Relaxed structures from a DFT study of atomic H adsorbed on fluorinated wurtzite ZnO(0001), with 5.6 bridging F per nm²

They can include metastable forms and reference structures, such as a clean host or a free molecule. Learned potentials proposed many of the starting structures, and made any amorphous part.

A slab (F6H7O48Zn48, net moment 1 μB), relaxed in r2SCAN+rVV10 with the first 54 atoms held:
109
Lattice="11.174 0 0 -5.587 9.677 0 0 0 28" pbc="T T F"
H 0.863 1.576 5
H 6.45 1.576 5
H 0.863 4.802 5
H 6.45 4.801 5
H 0.863 8.027 5
H 6.45 8.027 5
O 0.86 1.577 5.964
O 6.447 1.577 5.964
O 3.672 3.197 5.997
O 9.259 3.197 5.997
O 0.86 4.803 5.964
O 6.447 4.803 5.964
O -1.915 6.423 5.997
O 3.672 6.423 5.997
O 0.86 8.028 5.964
O 6.447 8.029 5.964
O -1.915 9.648 5.997
O 3.672 9.649 5.997
Zn 4.475 1.585 6.592
Zn 10.062 1.585 6.592
Zn 1.898 3.19 6.626
Zn 7.486 3.19 6.626
Zn -1.112 4.81 6.592
Zn 4.475 4.81 6.592
Zn -3.688 6.416 6.626
Zn 1.899 6.416 6.626
Zn -1.112 8.036 6.592
Zn 4.475 8.036 6.592
Zn -3.688 9.642 6.626
Zn 1.898 9.642 6.626
O 4.606 1.587 8.586
O 10.193 1.587 8.586
O 1.752 3.179 8.559
O 7.339 3.179 8.559
O -0.981 4.812 8.586
O 4.606 4.812 8.586
O 1.752 6.405 8.559
O 7.339 6.405 8.559
O -0.981 8.038 8.586
O 4.606 8.038 8.586
O -3.836 9.63 8.559
O 1.752 9.63 8.559
Zn 3.638 3.2 9.166
Zn 9.225 3.2 9.166
Zn -1.949 6.425 9.166
Zn 3.638 6.425 9.166
Zn -1.949 9.651 9.166
Zn 3.638 9.651 9.166
Zn 0.864 1.565 9.272
Zn 6.451 1.565 9.272
Zn 0.864 4.791 9.272
Zn 6.451 4.79 9.272
Zn 0.864 8.016 9.272
Zn 6.451 8.016 9.272
O 3.599 3.161 11.149
O 9.213 3.232 11.146
O 3.6 6.398 11.128
O 3.579 9.65 11.136
O 0.87 1.586 11.224
O 0.895 4.767 11.237
O 6.451 4.806 11.224
O -1.976 6.417 11.2
O 6.423 8.027 11.22
O -1.992 9.622 11.192
O 6.481 1.607 11.255
O 0.894 8.037 11.259
Zn 4.575 1.577 11.699
Zn 10.136 1.585 11.674
Zn 4.546 4.787 11.695
Zn -0.993 8.025 11.724
Zn 4.517 8.026 11.697
Zn -0.98 4.802 11.759
Zn 7.408 3.236 11.898
Zn 1.796 6.383 11.894
Zn 7.324 6.426 11.874
Zn -3.868 9.638 11.874
Zn 1.79 9.667 11.928
Zn 1.797 3.163 11.953
O 10.088 1.578 13.604
O 4.527 4.744 13.639
O 4.436 8.012 13.635
O 4.6 1.478 13.697
O -0.928 4.877 13.764
O -0.967 8.026 13.786
O 7.48 3.337 13.913
O 1.806 6.348 13.875
O 7.329 6.466 13.893
O -3.878 9.604 13.895
O 7.354 0.064 13.995
O 1.859 3.074 13.964
Zn -2.005 9.602 14.029
Zn -1.969 6.419 14.056
Zn 3.756 3.124 14.343
Zn -1.8 3.219 14.337
Zn 3.697 6.359 14.314
Zn 3.702 9.658 14.322
Zn 6.415 1.759 14.376
Zn 0.911 8.016 14.393
Zn 6.282 4.849 14.524
Zn 6.196 8.022 14.534
Zn 0.658 1.532 14.552
Zn 0.867 4.67 14.602
F 5.407 3.112 15.623
F 5.312 6.384 15.632
F 5.286 9.603 15.646
F -0.289 3.027 15.666
F 0.782 7.655 16.313
F 1.142 5.405 16.431
H 0.981 6.495 16.441

A slab (F6H6O48Zn48), relaxed in r2SCAN+rVV10 with the first 54 atoms held:
108
Lattice="11.174 0 0 -5.587 9.677 0 0 0 28" pbc="T T F"
H 0.863 1.576 5
H 6.45 1.576 5
H 0.863 4.802 5
H 6.45 4.801 5
H 0.863 8.027 5
H 6.45 8.027 5
O 0.86 1.577 5.964
O 6.447 1.577 5.964
O 3.672 3.197 5.997
O 9.259 3.197 5.997
O 0.86 4.803 5.964
O 6.447 4.803 5.964
O -1.915 6.423 5.997
O 3.672 6.423 5.997
O 0.86 8.028 5.964
O 6.447 8.029 5.964
O -1.915 9.648 5.997
O 3.672 9.649 5.997
Zn 4.475 1.585 6.592
Zn 10.062 1.585 6.592
Zn 1.898 3.19 6.626
Zn 7.486 3.19 6.626
Zn -1.112 4.81 6.592
Zn 4.475 4.81 6.592
Zn -3.688 6.416 6.626
Zn 1.899 6.416 6.626
Zn -1.112 8.036 6.592
Zn 4.475 8.036 6.592
Zn -3.688 9.642 6.626
Zn 1.898 9.642 6.626
O 4.606 1.587 8.586
O 10.193 1.587 8.586
O 1.752 3.179 8.559
O 7.339 3.179 8.559
O -0.981 4.812 8.586
O 4.606 4.812 8.586
O 1.752 6.405 8.559
O 7.339 6.405 8.559
O -0.981 8.038 8.586
O 4.606 8.038 8.586
O -3.836 9.63 8.559
O 1.752 9.63 8.559
Zn 3.638 3.2 9.166
Zn 9.225 3.2 9.166
Zn -1.949 6.425 9.166
Zn 3.638 6.425 9.166
Zn -1.949 9.651 9.166
Zn 3.638 9.651 9.166
Zn 0.864 1.565 9.272
Zn 6.451 1.565 9.272
Zn 0.864 4.791 9.272
Zn 6.451 4.79 9.272
Zn 0.864 8.016 9.272
Zn 6.451 8.016 9.272
O 3.593 3.227 11.127
O -1.941 6.424 11.144
O 3.617 6.425 11.122
O -1.975 9.627 11.125
O 3.63 9.665 11.147
O 6.423 1.6 11.187
O 9.206 3.128 11.193
O 0.877 4.833 11.212
O 6.409 4.799 11.228
O 6.491 7.978 11.214
O 0.854 8.059 11.203
O 0.889 1.564 11.266
Zn 4.522 1.592 11.712
Zn -1.02 4.792 11.688
Zn 4.576 8.023 11.696
Zn 10.193 1.525 11.842
Zn 4.51 4.82 11.845
Zn -1.016 8.056 11.829
Zn 1.765 9.674 11.849
Zn 1.797 3.23 11.901
Zn 7.317 3.187 11.877
Zn 7.413 6.356 11.89
Zn 1.804 6.471 11.875
Zn -3.769 9.585 11.9
O 4.471 1.624 13.615
O -1.031 4.686 13.649
O 4.648 8.093 13.62
O 7.353 0.145 13.774
O 4.385 4.869 13.785
O 1.793 6.556 13.817
O -1.021 8.071 13.772
O 7.338 3.202 13.865
O 1.707 3.33 13.88
O 7.507 6.241 13.871
O -3.794 9.467 13.882
O 10.269 1.494 13.954
Zn 9.209 3.088 14.035
Zn 0.787 4.992 14.335
Zn -1.772 6.383 14.329
Zn 6.432 7.814 14.316
Zn 3.586 9.543 14.328
Zn 1.055 1.544 14.385
Zn 3.714 0.048 14.507
Zn 6.231 1.626 14.5
Zn 3.633 3.155 14.506
Zn 6.223 4.784 14.547
Zn 3.674 6.596 14.494
Zn 0.857 8.178 14.613
F 5.524 6.502 15.631
F 5.461 0.037 15.675
F 2.65 1.584 15.658
F 5.399 3.22 15.666
F -0.235 6.18 15.658
F 2.851 8.183 15.658
